Relaxed structures from a DFT study of an adlayer of atomic I on Co(0001)

They can include metastable forms and reference structures, such as a clean host or a free molecule. Learned potentials proposed many of the starting structures, and made any amorphous part.

A slab (Co64I, net moment 104.1 μB), relaxed in rev-vdW-DF2 with the first 32 atoms held:
65
Lattice="9.913 0 0 -4.9565 8.5849 0 0 0 22.5" pbc="T T F"
Co 0 1.431 6
Co 2.478 1.431 6
Co 4.957 1.431 6
Co 7.435 1.431 6
Co -1.239 3.577 6
Co 1.239 3.577 6
Co 3.717 3.577 6
Co 6.196 3.577 6
Co -2.478 5.723 6
Co 0 5.723 6
Co 2.478 5.723 6
Co 4.957 5.723 6
Co -3.717 7.87 6
Co -1.239 7.87 6
Co 1.239 7.87 6
Co 3.717 7.87 6
Co 1.239 0.715 8.001
Co 3.717 0.715 8.001
Co 6.196 0.715 8.001
Co 8.674 0.715 8.001
Co 0 2.862 8.001
Co 2.478 2.862 8.001
Co 4.957 2.862 8.001
Co 7.435 2.862 8.001
Co -1.239 5.008 8.001
Co 1.239 5.008 8.001
Co 3.717 5.008 8.001
Co 6.196 5.008 8.001
Co -2.478 7.154 8.001
Co 0 7.154 8.001
Co 2.478 7.154 8.001
Co 4.957 7.154 8.001
Co 2.488 1.427 10.037
Co 4.966 1.427 10.038
Co 1.243 3.569 10.039
Co 3.727 3.574 10.034
Co 6.209 3.57 10.041
Co -2.47 5.717 10.038
Co 0.009 5.718 10.037
Co 2.487 5.718 10.034
Co 4.964 5.717 10.034
Co -3.709 7.863 10.037
Co -1.23 7.864 10.039
Co 1.249 7.865 10.037
Co 3.727 7.871 10.039
Co 0.004 1.428 10.056
Co 7.449 1.429 10.056
Co -1.23 3.566 10.056
Co 1.265 0.701 11.975
Co 3.724 0.71 11.979
Co 6.183 0.702 11.976
Co 8.68 0.677 12.015
Co 0.037 2.875 12.015
Co 2.496 2.858 11.974
Co 4.951 2.859 11.975
Co 7.409 2.876 12.014
Co -1.234 5.025 11.976
Co 1.25 5.013 11.974
Co 3.722 5.005 11.977
Co 6.195 5.014 11.975
Co 2.479 7.142 11.974
Co 4.968 7.141 11.974
Co -2.47 7.152 11.979
Co 0.005 7.151 11.977
I -1.234 2.143 14.181

A slab (Co64I, net moment 104.1 μB), relaxed in rev-vdW-DF2 with the first 32 atoms held:
65
Lattice="9.913 0 0 -4.9565 8.5849 0 0 0 22.5" pbc="T T F"
Co 0 1.431 6
Co 2.478 1.431 6
Co 4.957 1.431 6
Co 7.435 1.431 6
Co -1.239 3.577 6
Co 1.239 3.577 6
Co 3.717 3.577 6
Co 6.196 3.577 6
Co -2.478 5.723 6
Co 0 5.723 6
Co 2.478 5.723 6
Co 4.957 5.723 6
Co -3.717 7.87 6
Co -1.239 7.87 6
Co 1.239 7.87 6
Co 3.717 7.87 6
Co 1.239 0.715 8.001
Co 3.717 0.715 8.001
Co 6.196 0.715 8.001
Co 8.674 0.715 8.001
Co 0 2.862 8.001
Co 2.478 2.862 8.001
Co 4.957 2.862 8.001
Co 7.435 2.862 8.001
Co -1.239 5.008 8.001
Co 1.239 5.008 8.001
Co 3.717 5.008 8.001
Co 6.196 5.008 8.001
Co -2.478 7.154 8.001
Co 0 7.154 8.001
Co 2.478 7.154 8.001
Co 4.957 7.154 8.001
Co 0.004 1.423 10.042
Co 2.487 1.428 10.035
Co 4.97 1.423 10.043
Co -1.237 3.569 10.043
Co 1.246 3.572 10.039
Co 3.727 3.572 10.04
Co 6.209 3.57 10.043
Co -2.47 5.719 10.038
Co 0.009 5.718 10.034
Co 2.486 5.72 10.039
Co 4.963 5.717 10.035
Co -3.708 7.864 10.037
Co -1.231 7.865 10.038
Co 1.247 7.872 10.043
Co 3.727 7.87 10.042
Co 7.443 1.426 10.066
Co 1.255 0.709 11.974
Co 3.713 0.71 11.974
Co 6.165 0.693 12.019
Co 8.716 0.691 12.019
Co 0.024 2.868 11.973
Co 2.483 2.857 11.981
Co 4.942 2.87 11.974
Co 7.439 2.899 12.019
Co -1.231 5.013 11.974
Co 1.242 5.006 11.979
Co 3.724 5.006 11.981
Co 6.198 5.015 11.974
Co -0.001 7.144 11.974
Co 2.485 7.131 11.973
Co 4.97 7.144 11.974
Co -2.472 7.151 11.979
I 7.441 1.427 14.184

A slab (Co64I2, net moment 104 μB), relaxed in rev-vdW-DF2 with the first 32 atoms held:
66
Lattice="9.913 0 0 -4.9565 8.5849 0 0 0 22.5" pbc="T T F"
Co 0 1.431 6
Co 2.478 1.431 6
Co 4.957 1.431 6
Co 7.435 1.431 6
Co -1.239 3.577 6
Co 1.239 3.577 6
Co 3.717 3.577 6
Co 6.196 3.577 6
Co -2.478 5.723 6
Co 0 5.723 6
Co 2.478 5.723 6
Co 4.957 5.723 6
Co -3.717 7.87 6
Co -1.239 7.87 6
Co 1.239 7.87 6
Co 3.717 7.87 6
Co 1.239 0.715 8.001
Co 3.717 0.715 8.001
Co 6.196 0.715 8.001
Co 8.674 0.715 8.001
Co 0 2.862 8.001
Co 2.478 2.862 8.001
Co 4.957 2.862 8.001
Co 7.435 2.862 8.001
Co -1.239 5.008 8.001
Co 1.239 5.008 8.001
Co 3.717 5.008 8.001
Co 6.196 5.008 8.001
Co -2.478 7.154 8.001
Co 0 7.154 8.001
Co 2.478 7.154 8.001
Co 4.957 7.154 8.001
Co -0.002 1.422 10.035
Co 2.481 1.425 10.034
Co 4.963 1.425 10.035
Co 7.445 1.423 10.035
Co -1.233 3.579 10.036
Co 1.246 3.57 10.029
Co 3.722 3.573 10.036
Co 6.2 3.571 10.03
Co -2.466 5.72 10.05
Co 2.484 5.726 10.037
Co 4.963 5.724 10.037
Co -3.71 7.857 10.04
Co -1.233 7.862 10.046
Co 1.243 7.856 10.041
Co 0 5.721 10.051
Co 3.723 7.866 10.056
Co 1.253 0.729 11.963
Co 3.72 0.734 11.972
Co 6.185 0.73 11.964
Co 8.675 0.751 12.014
Co 0.012 2.858 11.963
Co 2.481 2.861 11.974
Co 4.96 2.86 11.974
Co 7.43 2.86 11.963
Co -1.235 4.971 12.013
Co 1.255 4.991 11.964
Co 3.721 4.982 11.969
Co 6.189 4.991 11.964
Co 2.465 7.135 12.003
Co 4.976 7.134 12.002
Co -2.49 7.168 11.997
Co 0.017 7.167 12
I -1.239 6.436 14.185
I 3.724 7.865 14.19

A slab (Co64I2, net moment 104.2 μB), relaxed in rev-vdW-DF2 with the first 32 atoms held:
66
Lattice="9.913 0 0 -4.9565 8.5849 0 0 0 22.5" pbc="T T F"
Co 0 1.431 6
Co 2.478 1.431 6
Co 4.957 1.431 6
Co 7.435 1.431 6
Co -1.239 3.577 6
Co 1.239 3.577 6
Co 3.717 3.577 6
Co 6.196 3.577 6
Co -2.478 5.723 6
Co 0 5.723 6
Co 2.478 5.723 6
Co 4.957 5.723 6
Co -3.717 7.87 6
Co -1.239 7.87 6
Co 1.239 7.87 6
Co 3.717 7.87 6
Co 1.239 0.715 8.001
Co 3.717 0.715 8.001
Co 6.196 0.715 8.001
Co 8.674 0.715 8.001
Co 0 2.862 8.001
Co 2.478 2.862 8.001
Co 4.957 2.862 8.001
Co 7.435 2.862 8.001
Co -1.239 5.008 8.001
Co 1.239 5.008 8.001
Co 3.717 5.008 8.001
Co 6.196 5.008 8.001
Co -2.478 7.154 8.001
Co 0 7.154 8.001
Co 2.478 7.154 8.001
Co 4.957 7.154 8.001
Co 2.481 1.423 10.038
Co 4.963 1.436 10.033
Co 7.446 1.422 10.039
Co -1.226 3.572 10.039
Co 1.24 3.571 10.04
Co -2.479 5.715 10.033
Co 0.007 5.722 10.031
Co 2.491 5.716 10.034
Co -3.71 7.871 10.038
Co -1.232 7.865 10.03
Co 1.244 7.864 10.031
Co 3.722 7.872 10.04
Co 0.006 1.427 10.064
Co 3.727 3.576 10.053
Co 6.199 3.575 10.054
Co 4.962 5.715 10.053
Co 1.278 0.693 12.015
Co 3.726 0.701 11.964
Co 6.195 0.701 11.964
Co 8.644 0.695 12.015
Co 4.962 2.822 12.013
Co 0.003 2.897 12.015
Co 2.483 2.859 11.965
Co 7.439 2.859 11.964
Co -1.226 5.016 11.963
Co 1.235 5.015 11.965
Co 3.689 5.024 12.012
Co 6.232 5.023 12.013
Co -2.461 7.154 11.964
Co 0.004 7.152 11.975
Co 2.469 7.154 11.965
Co 4.961 7.151 11.965
I 0.002 1.43 14.19
I 4.964 4.288 14.187

A slab (Co64I2, net moment 104 μB), relaxed in rev-vdW-DF2 with the first 32 atoms held:
66
Lattice="9.913 0 0 -4.9565 8.5849 0 0 0 22.5" pbc="T T F"
Co 0 1.431 6
Co 2.478 1.431 6
Co 4.957 1.431 6
Co 7.435 1.431 6
Co -1.239 3.577 6
Co 1.239 3.577 6
Co 3.717 3.577 6
Co 6.196 3.577 6
Co -2.478 5.723 6
Co 0 5.723 6
Co 2.478 5.723 6
Co 4.957 5.723 6
Co -3.717 7.87 6
Co -1.239 7.87 6
Co 1.239 7.87 6
Co 3.717 7.87 6
Co 1.239 0.715 8.001
Co 3.717 0.715 8.001
Co 6.196 0.715 8.001
Co 8.674 0.715 8.001
Co 0 2.862 8.001
Co 2.478 2.862 8.001
Co 4.957 2.862 8.001
Co 7.435 2.862 8.001
Co -1.239 5.008 8.001
Co 1.239 5.008 8.001
Co 3.717 5.008 8.001
Co 6.196 5.008 8.001
Co -2.478 7.154 8.001
Co 0 7.154 8.001
Co 2.478 7.154 8.001
Co 4.957 7.154 8.001
Co 2.487 1.428 10.034
Co 4.964 1.435 10.037
Co 7.446 1.426 10.048
Co -1.23 3.569 10.048
Co 1.241 3.571 10.036
Co 3.731 3.577 10.047
Co -2.478 5.715 10.037
Co 0.007 5.721 10.03
Co 2.488 5.718 10.03
Co 4.963 5.712 10.047
Co -3.71 7.864 10.034
Co -1.233 7.866 10.033
Co 1.244 7.865 10.03
Co 3.724 7.87 10.036
Co 0.002 1.43 10.053
Co 6.206 3.571 10.058
Co 1.26 0.703 11.97
Co 3.716 0.702 11.972
Co 6.184 0.698 11.966
Co 8.677 0.679 12.009
Co 2.479 2.85 11.965
Co 4.95 2.831 12.008
Co 0.033 2.877 12.009
Co 7.441 2.858 11.998
Co -1.229 5.026 11.966
Co 1.234 5.016 11.963
Co 3.685 5.027 12.003
Co 6.219 5.029 12.008
Co -2.467 7.162 11.972
Co 0.001 7.153 11.973
Co 2.469 7.154 11.963
Co 4.967 7.16 11.965
I -1.164 2.103 14.194
I 4.931 4.307 14.179

A slab (Co64I2, net moment 103.9 μB), relaxed in rev-vdW-DF2 with the first 32 atoms held:
66
Lattice="9.913 0 0 -4.9565 8.5849 0 0 0 22.5" pbc="T T F"
Co 0 1.431 6
Co 2.478 1.431 6
Co 4.957 1.431 6
Co 7.435 1.431 6
Co -1.239 3.577 6
Co 1.239 3.577 6
Co 3.717 3.577 6
Co 6.196 3.577 6
Co -2.478 5.723 6
Co 0 5.723 6
Co 2.478 5.723 6
Co 4.957 5.723 6
Co -3.717 7.87 6
Co -1.239 7.87 6
Co 1.239 7.87 6
Co 3.717 7.87 6
Co 1.239 0.715 8.001
Co 3.717 0.715 8.001
Co 6.196 0.715 8.001
Co 8.674 0.715 8.001
Co 0 2.862 8.001
Co 2.478 2.862 8.001
Co 4.957 2.862 8.001
Co 7.435 2.862 8.001
Co -1.239 5.008 8.001
Co 1.239 5.008 8.001
Co 3.717 5.008 8.001
Co 6.196 5.008 8.001
Co -2.478 7.154 8.001
Co 0 7.154 8.001
Co 2.478 7.154 8.001
Co 4.957 7.154 8.001
Co 7.44 1.428 10.049
Co -1.24 3.567 10.045
Co 1.238 3.563 10.04
Co 3.717 3.567 10.046
Co 6.194 3.563 10.04
Co -2.479 5.716 10.029
Co -0.001 5.717 10.03
Co 2.478 5.717 10.029
Co 4.956 5.717 10.029
Co -3.718 7.862 10.031
Co -1.24 7.87 10.037
Co 1.238 7.862 10.031
Co 3.717 7.87 10.037
Co -0.006 1.428 10.05
Co 2.483 1.428 10.051
Co 4.95 1.428 10.051
Co 1.239 0.693 11.963
Co 3.717 0.676 12.015
Co 6.196 0.693 11.963
Co 8.674 0.676 12.014
Co 0.012 2.879 11.999
Co 2.465 2.879 12
Co 4.968 2.878 12
Co 7.421 2.878 11.999
Co -1.239 5.027 11.969
Co 1.239 5.021 11.966
Co 3.718 5.027 11.969
Co 6.196 5.021 11.966
Co -2.483 7.142 11.969
Co 0.004 7.142 11.969
Co 2.473 7.142 11.969
Co 4.961 7.143 11.968
I 3.716 2.13 14.185
I 8.673 2.13 14.184

A slab (Co64I3, net moment 104.2 μB), relaxed in rev-vdW-DF2 with the first 32 atoms held:
67
Lattice="9.913 0 0 -4.9565 8.5849 0 0 0 22.5" pbc="T T F"
Co 0 1.431 6
Co 2.478 1.431 6
Co 4.957 1.431 6
Co 7.435 1.431 6
Co -1.239 3.577 6
Co 1.239 3.577 6
Co 3.717 3.577 6
Co 6.196 3.577 6
Co -2.478 5.723 6
Co 0 5.723 6
Co 2.478 5.723 6
Co 4.957 5.723 6
Co -3.717 7.87 6
Co -1.239 7.87 6
Co 1.239 7.87 6
Co 3.717 7.87 6
Co 1.239 0.715 8.001
Co 3.717 0.715 8.001
Co 6.196 0.715 8.001
Co 8.674 0.715 8.001
Co 0 2.862 8.001
Co 2.478 2.862 8.001
Co 4.957 2.862 8.001
Co 7.435 2.862 8.001
Co -1.239 5.008 8.001
Co 1.239 5.008 8.001
Co 3.717 5.008 8.001
Co 6.196 5.008 8.001
Co -2.478 7.154 8.001
Co 0 7.154 8.001
Co 2.478 7.154 8.001
Co 4.957 7.154 8.001
Co 0.01 1.425 10.048
Co 2.483 1.427 10.046
Co 4.954 1.425 10.029
Co 7.444 1.435 10.043
Co -1.238 3.567 10.043
Co 1.234 3.577 10.04
Co 3.721 3.582 10.032
Co 6.203 3.572 10.027
Co -2.475 5.728 10.029
Co 0.008 5.716 10.035
Co 4.954 5.717 10.032
Co -3.712 7.867 10.046
Co 1.249 7.866 10.035
Co 3.714 7.874 10.04
Co 2.482 5.721 10.056
Co -1.239 7.87 10.051
Co 1.242 0.714 11.996
Co 3.75 0.732 12.006
Co 6.194 0.713 11.955
Co 8.672 0.701 11.995
Co 0.012 2.871 11.995
Co 2.484 2.861 11.956
Co 4.958 2.863 11.954
Co 7.402 2.88 12.003
Co -1.238 5.01 11.955
Co 1.219 5.004 12.004
Co 3.75 4.989 12.011
Co 6.195 5.006 11.954
Co -2.477 7.118 12.006
Co 4.96 7.149 11.956
Co -0.002 7.155 11.962
Co 2.472 7.173 12.004
I 8.64 2.166 14.187
I 2.484 5.72 14.2
I -2.403 8.541 14.198

A slab (Co64I3, net moment 103.8 μB), relaxed in rev-vdW-DF2 with the first 32 atoms held:
67
Lattice="9.913 0 0 -4.9565 8.5849 0 0 0 22.5" pbc="T T F"
Co 0 1.431 6
Co 2.478 1.431 6
Co 4.957 1.431 6
Co 7.435 1.431 6
Co -1.239 3.577 6
Co 1.239 3.577 6
Co 3.717 3.577 6
Co 6.196 3.577 6
Co -2.478 5.723 6
Co 0 5.723 6
Co 2.478 5.723 6
Co 4.957 5.723 6
Co -3.717 7.87 6
Co -1.239 7.87 6
Co 1.239 7.87 6
Co 3.717 7.87 6
Co 1.239 0.715 8.001
Co 3.717 0.715 8.001
Co 6.196 0.715 8.001
Co 8.674 0.715 8.001
Co 0 2.862 8.001
Co 2.478 2.862 8.001
Co 4.957 2.862 8.001
Co 7.435 2.862 8.001
Co -1.239 5.008 8.001
Co 1.239 5.008 8.001
Co 3.717 5.008 8.001
Co 6.196 5.008 8.001
Co -2.478 7.154 8.001
Co 0 7.154 8.001
Co 2.478 7.154 8.001
Co 4.957 7.154 8.001
Co -0.001 1.431 10.025
Co 2.482 1.432 10.04
Co 4.952 1.433 10.041
Co 7.435 1.431 10.024
Co -1.24 3.576 10.025
Co 1.245 3.58 10.039
Co 3.717 3.569 10.044
Co 6.188 3.58 10.039
Co -2.483 5.725 10.04
Co 0.003 5.725 10.04
Co 2.471 5.727 10.043
Co 4.962 5.727 10.044
Co -3.718 7.864 10.04
Co -1.24 7.869 10.039
Co 1.238 7.864 10.04
Co 3.717 7.861 10.038
Co 3.718 5.008 11.947
Co 1.221 0.725 11.956
Co 3.718 0.705 11.987
Co 6.214 0.725 11.956
Co 8.674 0.731 11.961
Co -0.014 2.853 11.961
Co 2.455 2.863 11.999
Co 4.979 2.863 11.999
Co 7.448 2.853 11.961
Co -1.239 4.987 11.956
Co 1.229 4.987 11.999
Co 6.206 4.987 11.999
Co -2.47 7.158 11.986
Co -0.009 7.159 11.986
Co 2.491 7.173 11.998
Co 4.943 7.173 11.998
I 3.716 2.151 14.188
I 1.244 6.435 14.187
I 6.19 6.436 14.187

A slab (Co64I3, net moment 104.2 μB), relaxed in rev-vdW-DF2 with the first 32 atoms held:
67
Lattice="9.913 0 0 -4.9565 8.5849 0 0 0 22.5" pbc="T T F"
Co 0 1.431 6
Co 2.478 1.431 6
Co 4.957 1.431 6
Co 7.435 1.431 6
Co -1.239 3.577 6
Co 1.239 3.577 6
Co 3.717 3.577 6
Co 6.196 3.577 6
Co -2.478 5.723 6
Co 0 5.723 6
Co 2.478 5.723 6
Co 4.957 5.723 6
Co -3.717 7.87 6
Co -1.239 7.87 6
Co 1.239 7.87 6
Co 3.717 7.87 6
Co 1.239 0.715 8.001
Co 3.717 0.715 8.001
Co 6.196 0.715 8.001
Co 8.674 0.715 8.001
Co 0 2.862 8.001
Co 2.478 2.862 8.001
Co 4.957 2.862 8.001
Co 7.435 2.862 8.001
Co -1.239 5.008 8.001
Co 1.239 5.008 8.001
Co 3.717 5.008 8.001
Co 6.196 5.008 8.001
Co -2.478 7.154 8.001
Co 0 7.154 8.001
Co 2.478 7.154 8.001
Co 4.957 7.154 8.001
Co 0.004 1.427 10.032
Co 2.488 1.433 10.046
Co 4.954 1.43 10.042
Co 7.439 1.435 10.033
Co -1.241 3.579 10.046
Co 1.249 3.573 10.033
Co -2.472 5.715 10.041
Co -0.002 5.718 10.025
Co 2.487 5.726 10.041
Co -3.718 7.864 10.033
Co -1.235 7.873 10.025
Co 1.247 7.865 10.026
Co 3.721 7.86 10.046
Co 3.721 3.582 10.052
Co 6.194 3.57 10.051
Co 4.966 5.718 10.052
Co 1.234 0.718 11.964
Co 3.721 0.676 12.001
Co 6.205 0.711 11.954
Co 8.683 0.718 11.964
Co 7.448 2.832 12.002
Co 0.005 2.851 11.963
Co 2.451 2.867 12.003
Co 4.957 2.853 11.995
Co -1.204 5.025 12.001
Co 1.235 5.003 11.954
Co 3.714 5.014 11.995
Co 6.205 5.007 11.994
Co -2.477 7.159 11.954
Co 0.001 7.153 11.95
Co 2.446 7.172 11.999
Co 4.979 7.176 12.002
I 3.656 2.082 14.194
I -2.384 4.261 14.193
I 3.695 6.531 14.193

A slab (Co64I3, net moment 104.3 μB), relaxed in rev-vdW-DF2 with the first 32 atoms held:
67
Lattice="9.913 0 0 -4.9565 8.5849 0 0 0 22.5" pbc="T T F"
Co 0 1.431 6
Co 2.478 1.431 6
Co 4.957 1.431 6
Co 7.435 1.431 6
Co -1.239 3.577 6
Co 1.239 3.577 6
Co 3.717 3.577 6
Co 6.196 3.577 6
Co -2.478 5.723 6
Co 0 5.723 6
Co 2.478 5.723 6
Co 4.957 5.723 6
Co -3.717 7.87 6
Co -1.239 7.87 6
Co 1.239 7.87 6
Co 3.717 7.87 6
Co 1.239 0.715 8.001
Co 3.717 0.715 8.001
Co 6.196 0.715 8.001
Co 8.674 0.715 8.001
Co 0 2.862 8.001
Co 2.478 2.862 8.001
Co 4.957 2.862 8.001
Co 7.435 2.862 8.001
Co -1.239 5.008 8.001
Co 1.239 5.008 8.001
Co 3.717 5.008 8.001
Co 6.196 5.008 8.001
Co -2.478 7.154 8.001
Co 0 7.154 8.001
Co 2.478 7.154 8.001
Co 4.957 7.154 8.001
Co -0.004 1.425 10.03
Co 2.478 1.433 10.035
Co 4.963 1.431 10.035
Co 7.444 1.426 10.03
Co -1.235 3.585 10.03
Co 1.249 3.57 10.031
Co 6.193 3.57 10.031
Co -2.471 5.723 10.048
Co -0.001 5.722 10.049
Co 2.489 5.727 10.04
Co 4.954 5.725 10.041
Co -3.712 7.857 10.035
Co -1.236 7.865 10.043
Co 1.24 7.856 10.035
Co 3.72 3.574 10.058
Co 3.721 7.87 10.052
Co 1.243 0.721 11.952
Co 3.719 0.714 11.96
Co 6.194 0.721 11.952
Co 8.675 0.758 12.006
Co 2.445 2.845 12.009
Co 4.995 2.843 12.008
Co 0.002 2.86 11.952
Co 7.438 2.861 11.952
Co -1.236 4.974 12.011
Co 1.238 5.005 11.956
Co 3.718 5.004 12.002
Co 6.202 5.005 11.956
Co 2.468 7.147 11.996
Co 4.97 7.145 11.997
Co -2.494 7.169 11.996
Co 0.018 7.168 11.996
I 3.723 3.488 14.203
I -1.237 6.439 14.19
I 3.715 7.907 14.191

A slab (Co64I4, net moment 103.7 μB), relaxed in rev-vdW-DF2 with the first 32 atoms held:
68
Lattice="9.913 0 0 -4.9565 8.5849 0 0 0 22.5" pbc="T T F"
Co 0 1.431 6
Co 2.478 1.431 6
Co 4.957 1.431 6
Co 7.435 1.431 6
Co -1.239 3.577 6
Co 1.239 3.577 6
Co 3.717 3.577 6
Co 6.196 3.577 6
Co -2.478 5.723 6
Co 0 5.723 6
Co 2.478 5.723 6
Co 4.957 5.723 6
Co -3.717 7.87 6
Co -1.239 7.87 6
Co 1.239 7.87 6
Co 3.717 7.87 6
Co 1.239 0.715 8.001
Co 3.717 0.715 8.001
Co 6.196 0.715 8.001
Co 8.674 0.715 8.001
Co 0 2.862 8.001
Co 2.478 2.862 8.001
Co 4.957 2.862 8.001
Co 7.435 2.862 8.001
Co -1.239 5.008 8.001
Co 1.239 5.008 8.001
Co 3.717 5.008 8.001
Co 6.196 5.008 8.001
Co -2.478 7.154 8.001
Co 0 7.154 8.001
Co 2.478 7.154 8.001
Co 4.957 7.154 8.001
Co 0.003 1.424 10.034
Co 2.48 1.43 10.04
Co 4.958 1.424 10.034
Co 7.437 1.429 10.04
Co -1.242 3.579 10.035
Co 1.246 3.579 10.034
Co 3.714 3.579 10.035
Co 6.203 3.579 10.034
Co -2.476 5.717 10.034
Co 0.002 5.723 10.04
Co 2.48 5.716 10.034
Co 4.958 5.722 10.04
Co -3.72 7.871 10.034
Co -1.232 7.871 10.034
Co 1.236 7.871 10.035
Co 3.725 7.871 10.034
Co 0.001 2.86 11.94
Co 4.957 2.861 11.94
Co -2.477 7.153 11.94
Co 2.479 7.154 11.94
Co 1.248 0.72 11.987
Co 3.712 0.719 11.985
Co 6.205 0.72 11.987
Co 8.668 0.719 11.986
Co 2.479 2.851 11.987
Co 7.436 2.852 11.987
Co -1.23 5.012 11.987
Co 1.233 5.012 11.985
Co 3.727 5.012 11.987
Co 6.189 5.011 11.985
Co 0.001 7.144 11.987
Co 4.957 7.144 11.987
I -2.476 4.292 14.191
I 2.478 4.292 14.19
I -4.954 8.584 14.19
I 0 8.584 14.19

A slab (Co64I4, net moment 104 μB), relaxed in rev-vdW-DF2 with the first 32 atoms held:
68
Lattice="9.913 0 0 -4.9565 8.5849 0 0 0 22.5" pbc="T T F"
Co 0 1.431 6
Co 2.478 1.431 6
Co 4.957 1.431 6
Co 7.435 1.431 6
Co -1.239 3.577 6
Co 1.239 3.577 6
Co 3.717 3.577 6
Co 6.196 3.577 6
Co -2.478 5.723 6
Co 0 5.723 6
Co 2.478 5.723 6
Co 4.957 5.723 6
Co -3.717 7.87 6
Co -1.239 7.87 6
Co 1.239 7.87 6
Co 3.717 7.87 6
Co 1.239 0.715 8.001
Co 3.717 0.715 8.001
Co 6.196 0.715 8.001
Co 8.674 0.715 8.001
Co 0 2.862 8.001
Co 2.478 2.862 8.001
Co 4.957 2.862 8.001
Co 7.435 2.862 8.001
Co -1.239 5.008 8.001
Co 1.239 5.008 8.001
Co 3.717 5.008 8.001
Co 6.196 5.008 8.001
Co -2.478 7.154 8.001
Co 0 7.154 8.001
Co 2.478 7.154 8.001
Co 4.957 7.154 8.001
Co -0.006 1.434 10.035
Co 2.485 1.433 10.035
Co 4.951 1.434 10.035
Co 7.441 1.433 10.035
Co -1.238 3.571 10.035
Co 1.241 3.576 10.041
Co 3.718 3.571 10.035
Co 6.197 3.576 10.041
Co -2.484 5.727 10.035
Co 0.006 5.726 10.035
Co 2.472 5.727 10.035
Co 4.963 5.726 10.035
Co -3.716 7.863 10.035
Co -1.238 7.869 10.041
Co 1.24 7.863 10.035
Co 3.719 7.869 10.041
Co 1.239 0.716 11.945
Co 6.195 0.716 11.945
Co -1.239 5.008 11.945
Co 3.717 5.008 11.945
Co 3.718 0.727 11.99
Co 8.674 0.727 11.99
Co -0.01 2.855 11.99
Co 2.49 2.855 11.989
Co 4.946 2.855 11.99
Co 7.446 2.855 11.989
Co 1.239 5.02 11.99
Co 6.196 5.02 11.99
Co -2.489 7.148 11.99
Co 0.012 7.147 11.989
Co 2.468 7.148 11.99
Co 4.968 7.147 11.989
I 1.242 3.575 14.198
I 6.199 3.575 14.198
I -1.236 7.867 14.198
I 3.72 7.868 14.198

A slab (Co64I4, net moment 104.1 μB), relaxed in rev-vdW-DF2 with the first 32 atoms held:
68
Lattice="9.913 0 0 -4.9565 8.5849 0 0 0 22.5" pbc="T T F"
Co 0 1.431 6
Co 2.478 1.431 6
Co 4.957 1.431 6
Co 7.435 1.431 6
Co -1.239 3.577 6
Co 1.239 3.577 6
Co 3.717 3.577 6
Co 6.196 3.577 6
Co -2.478 5.723 6
Co 0 5.723 6
Co 2.478 5.723 6
Co 4.957 5.723 6
Co -3.717 7.87 6
Co -1.239 7.87 6
Co 1.239 7.87 6
Co 3.717 7.87 6
Co 1.239 0.715 8.001
Co 3.717 0.715 8.001
Co 6.196 0.715 8.001
Co 8.674 0.715 8.001
Co 0 2.862 8.001
Co 2.478 2.862 8.001
Co 4.957 2.862 8.001
Co 7.435 2.862 8.001
Co -1.239 5.008 8.001
Co 1.239 5.008 8.001
Co 3.717 5.008 8.001
Co 6.196 5.008 8.001
Co -2.478 7.154 8.001
Co 0 7.154 8.001
Co 2.478 7.154 8.001
Co 4.957 7.154 8.001
Co 0.006 1.427 10.044
Co 2.482 1.423 10.036
Co 4.953 1.433 10.033
Co 7.443 1.431 10.036
Co -1.235 3.57 10.036
Co 1.236 3.579 10.033
Co 3.726 3.577 10.036
Co 6.201 3.574 10.044
Co -2.482 5.726 10.033
Co 0.008 5.723 10.036
Co 2.484 5.72 10.044
Co 4.961 5.716 10.036
Co -3.709 7.87 10.036
Co -1.234 7.866 10.044
Co 1.243 7.862 10.036
Co 3.714 7.871 10.033
Co 6.194 0.717 11.945
Co 2.477 2.862 11.945
Co -1.241 5.008 11.945
Co 4.955 7.155 11.945
Co 1.238 0.716 11.986
Co 3.73 0.724 11.991
Co 8.673 0.7 11.99
Co 4.956 2.846 11.99
Co 0.013 2.87 11.99
Co 7.433 2.862 11.986
Co 1.24 4.992 11.991
Co 3.715 5.009 11.986
Co 6.21 5.016 11.99
Co -2.478 7.138 11.99
Co -0.002 7.156 11.986
Co 2.492 7.162 11.991
I -1.217 2.132 14.193
I 4.979 4.281 14.193
I 1.261 6.426 14.194
I -2.456 8.571 14.194

A slab (Co64I4, net moment 103.7 μB), relaxed in rev-vdW-DF2 with the first 32 atoms held:
68
Lattice="9.913 0 0 -4.9565 8.5849 0 0 0 22.5" pbc="T T F"
Co 0 1.431 6
Co 2.478 1.431 6
Co 4.957 1.431 6
Co 7.435 1.431 6
Co -1.239 3.577 6
Co 1.239 3.577 6
Co 3.717 3.577 6
Co 6.196 3.577 6
Co -2.478 5.723 6
Co 0 5.723 6
Co 2.478 5.723 6
Co 4.957 5.723 6
Co -3.717 7.87 6
Co -1.239 7.87 6
Co 1.239 7.87 6
Co 3.717 7.87 6
Co 1.239 0.715 8.001
Co 3.717 0.715 8.001
Co 6.196 0.715 8.001
Co 8.674 0.715 8.001
Co 0 2.862 8.001
Co 2.478 2.862 8.001
Co 4.957 2.862 8.001
Co 7.435 2.862 8.001
Co -1.239 5.008 8.001
Co 1.239 5.008 8.001
Co 3.717 5.008 8.001
Co 6.196 5.008 8.001
Co -2.478 7.154 8.001
Co 0 7.154 8.001
Co 2.478 7.154 8.001
Co 4.957 7.154 8.001
Co 0.001 1.424 10.034
Co 2.479 1.429 10.039
Co 4.958 1.424 10.034
Co 7.435 1.429 10.04
Co -1.243 3.578 10.034
Co 1.246 3.578 10.034
Co 3.714 3.578 10.035
Co 6.202 3.578 10.034
Co -2.477 5.716 10.034
Co 0 5.722 10.039
Co 2.479 5.716 10.034
Co 4.957 5.722 10.039
Co -3.722 7.871 10.034
Co -1.233 7.871 10.034
Co 1.235 7.871 10.035
Co 3.723 7.871 10.034
Co 0.001 2.861 11.94
Co 4.957 2.861 11.94
Co -2.478 7.153 11.938
Co 2.478 7.154 11.94
Co 1.248 0.72 11.987
Co 3.711 0.718 11.986
Co 6.205 0.721 11.987
Co 8.667 0.719 11.985
Co 2.478 2.851 11.987
Co 7.435 2.851 11.986
Co -1.231 5.013 11.987
Co 1.232 5.012 11.985
Co 3.726 5.012 11.987
Co 6.188 5.011 11.986
Co 0 7.144 11.987
Co 4.956 7.143 11.987
I 0.002 0 14.19
I 4.96 0 14.19
I -2.476 4.293 14.19
I 2.478 4.291 14.19
